Relaxed structures from a DFT study of NH3 adsorbed on Hf/N-terminated HfN(100)

They can include metastable forms and reference structures, such as a clean host or a free molecule. Learned potentials proposed many of the starting structures, and made any amorphous part.

A slab (H3Hf40N41), relaxed in rev-vdW-DF2 with the first 40 atoms held:
84
Lattice="10.1277 0 0 0 10.1277 0 0 0 22.5" pbc="T T F"
N 0.01 0 6
Hf 5.074 0 6
N 3.048 1.013 6
Hf 8.112 1.013 6
Hf 1.023 2.026 6
N 6.087 2.026 6
Hf 4.061 3.038 6
N 9.125 3.038 6
N 2.035 4.051 6
Hf 7.099 4.051 6
Hf 0.01 5.064 6
N 5.074 5.064 6
Hf 3.048 6.077 6
N 8.112 6.077 6
N 1.023 7.089 6
Hf 6.087 7.089 6
N 4.061 8.102 6
Hf 9.125 8.102 6
Hf 2.035 9.115 6
N 7.099 9.115 6
Hf 0.01 0 8.265
N 5.074 0 8.265
Hf 3.048 1.013 8.265
N 8.112 1.013 8.265
N 1.023 2.026 8.265
Hf 6.087 2.026 8.265
N 4.061 3.038 8.265
Hf 9.125 3.038 8.265
Hf 2.035 4.051 8.265
N 7.099 4.051 8.265
N 0.01 5.064 8.265
Hf 5.074 5.064 8.265
N 3.048 6.077 8.265
Hf 8.112 6.077 8.265
Hf 1.023 7.089 8.265
N 6.087 7.089 8.265
Hf 4.061 8.102 8.265
N 9.125 8.102 8.265
N 2.035 9.115 8.265
Hf 7.099 9.115 8.265
Hf 5.081 0.015 10.537
Hf 8.097 1.02 10.537
Hf 1.023 2.026 10.528
N 6.087 2.025 10.538
Hf 4.076 3.031 10.537
Hf 7.092 4.036 10.537
Hf 0.008 5.065 10.527
Hf 3.047 6.074 10.527
Hf 6.087 7.09 10.528
Hf 9.127 8.104 10.527
Hf 2.038 9.113 10.527
N 0.006 0.003 10.557
N 3.047 1.012 10.553
N 9.126 3.039 10.554
N 2.04 4.048 10.559
N 5.073 5.065 10.553
N 8.109 6.073 10.559
N 1.023 7.089 10.554
N 4.064 8.106 10.558
N 7.1 9.114 10.554
Hf 0.01 -0.001 12.714
Hf 3.042 1.01 12.713
Hf 9.132 3.039 12.713
Hf 2.034 4.052 12.717
Hf 5.073 5.071 12.713
Hf 8.113 6.077 12.716
Hf 1.023 7.09 12.713
Hf 4.061 8.102 12.716
Hf 7.101 9.108 12.713
N 1.022 2.025 12.845
Hf 6.086 2.026 12.787
N 4.055 3.041 12.849
N 0.011 5.065 12.847
N 3.047 6.078 12.847
N 6.087 7.089 12.846
N 9.126 8.101 12.848
N 2.034 9.114 12.847
N 8.118 1.01 12.851
N 7.102 4.057 12.85
N 5.071 10.122 12.851
N 6.028 2.057 15.173
H 5.146 2.475 15.492
H 6.084 1.115 15.578
H 6.794 2.612 15.573
